Relaxed structures: La3AuAl3

One point defect at a time was put into La3AuAl3: Au-on-Al antisite (next to 2 Al); La vacancy (next to 5 Al, 4 Au and 2 La); La vacancy (next to 6 Al, 2 Au and 3 La). The perfect cell has 42 atoms. Its lattice was held, and the atoms relaxed.

La3AuAl3 (C2/m), relaxed in PBEsol:
{"group": "C2/m", "cell": {"a": 10.795, "b": 4.719, "c": 13.676, "beta": 100.84}, "sites": [["Al", "4i", 0.018, 0.5, 0.9081], ["Al", "4i", 0.1139, 0, 0.4739], ["Al", "4i", 0.1991, 0.5, 0.2151], ["Au", "4i", 0.1628, 0.5, 0.3994], ["La", "4i", 0.0014, 0, 0.7561], ["La", "4i", 0.1387, 0.5, 0.6387], ["La", "4i", 0.1772, 0, 0.0515]]}

A neutral Au-on-Al antisite (next to 2 Al) in La3AuAl3 (C2/m), 42-atom cell, relaxed in PBEsol:
42
Lattice="5.3573 7.0782 -0.6567 -5.3573 7.0782 0.6567 4.1861 0 13.0192" pbc="T T T"
La 3.671 7.078 0.241
La -1.696 4.694 0.925
La -1.696 9.463 0.925
Al 0.53 7.078 1.129
Al 0.591 2.342 1.175
Al 0.591 11.815 1.175
Al 4.127 4.729 2.406
Al 4.127 9.427 2.406
Al -1.238 7.078 3.057
La 1.028 4.731 3.155
La 1.028 9.425 3.155
La -4.309 7.078 3.848
La 2.989 2.374 4.525
La 2.992 7.078 4.535
La 2.989 11.782 4.525
Au -0.086 2.355 5.425
Au -0.088 7.078 5.401
Au -0.086 11.802 5.425
Al 6.122 7.078 5.671
Al 0.755 4.722 6.301
Al 0.755 9.434 6.301
Al 3.403 4.723 6.731
Al 3.403 9.433 6.731
Al -1.941 7.078 7.348
Au 4.252 2.362 7.594
Au 4.27 7.078 7.614
Au 4.252 11.795 7.594
La 1.191 2.376 8.49
La 1.182 7.078 8.477
La 1.191 11.781 8.49
La 8.505 7.078 9.179
La 3.16 4.759 9.897
La 3.16 9.398 9.897
Al 5.452 7.078 9.956
Al 0.045 4.707 10.598
Al 0.045 9.449 10.598
Au 3.647 7.078 11.836
Al 3.617 2.356 11.852
Al 3.617 11.801 11.852
La 5.891 4.71 12.114
La 5.891 9.446 12.114
La 0.578 7.078 12.736

A neutral La vacancy (next to 5 Al, 4 Au and 2 La) in La3AuAl3 (C2/m), 42-atom cell, relaxed in PBEsol:
41
Lattice="5.3573 7.0782 -0.6567 -5.3573 7.0782 0.6567 4.1861 0 13.0192" pbc="T T T"
La 3.826 7.078 0.283
La -1.586 4.753 0.81
La -1.586 9.404 0.81
Al 0.638 7.078 1.128
Al 0.808 2.48 1.26
Al 0.808 11.676 1.26
La 6.316 7.078 2.567
Al -1.045 2.587 3.015
Al -1.238 7.078 3.035
Al -1.045 11.57 3.015
La 1.348 5.007 3.341
La 1.348 9.149 3.341
La 2.88 2.327 4.485
La 2.88 11.829 4.485
Au 5.103 4.723 4.751
Au 5.103 9.433 4.751
Au -0.187 7.078 5.475
Al 5.828 7.078 5.652
Al 0.578 4.66 6.334
Al 0.578 9.496 6.334
Al 3.257 4.817 6.58
Al 3.257 9.339 6.58
Al -2.154 7.078 7.378
Au 4.128 2.377 7.608
Au 4.128 11.78 7.608
Au 4.165 7.078 7.675
La 1.089 7.078 8.401
La 1.09 2.335 8.469
La 1.09 11.822 8.469
La 3.164 4.702 9.808
La 3.164 9.455 9.808
Al 5.462 7.078 9.956
Al 0.083 4.718 10.58
La -2.171 7.078 10.56
Al 0.083 9.438 10.58
Al 3.654 7.078 11.818
Al 3.762 2.375 11.929
Al 3.762 11.781 11.929
La 5.976 4.748 12.114
La 5.976 9.408 12.114
La 0.593 7.078 12.787

A neutral La vacancy (next to 6 Al, 2 Au and 3 La) in La3AuAl3 (C2/m), 42-atom cell, relaxed in PBEsol:
41
Lattice="5.3573 7.0782 -0.6567 -5.3573 7.0782 0.6567 4.1861 0 13.0192" pbc="T T T"
La 3.848 7.078 0.348
La -1.527 4.679 0.825
La -1.527 9.478 0.825
Al 0.699 7.078 1.162
Al 0.821 2.334 1.328
Al 0.821 11.822 1.328
Al 4.204 4.631 2.421
Al 4.204 9.526 2.421
Al -1.251 7.078 2.929
La 1.114 4.788 3.217
La 1.114 9.368 3.217
La 2.728 2.19 4.377
La 2.728 11.967 4.377
La 2.972 7.078 4.547
Au 5.073 4.656 4.821
Au 5.073 9.501 4.821
Au -0.236 7.078 5.341
Al 6.06 7.078 5.451
Al 0.547 4.772 6.305
Al 0.547 9.385 6.305
Al 3.206 4.643 6.7
Al 3.206 9.514 6.7
Al -2.025 7.078 7.357
Au 4.169 7.078 7.549
Au 4.152 2.345 7.647
Au 4.152 11.812 7.647
La 1.077 2.34 8.409
La 1.077 11.816 8.409
La 1.153 7.078 8.463
La 3.212 4.669 9.892
Al 5.441 7.078 9.889
La 3.212 9.487 9.892
Al 0.127 4.741 10.607
La -2.155 7.078 10.559
Al 0.127 9.416 10.607
Al 3.732 7.078 11.841
Al 3.825 2.318 11.978
Al 3.825 11.838 11.978
La 6.016 4.729 12.111
La 6.016 9.427 12.111
La 0.68 7.078 12.855
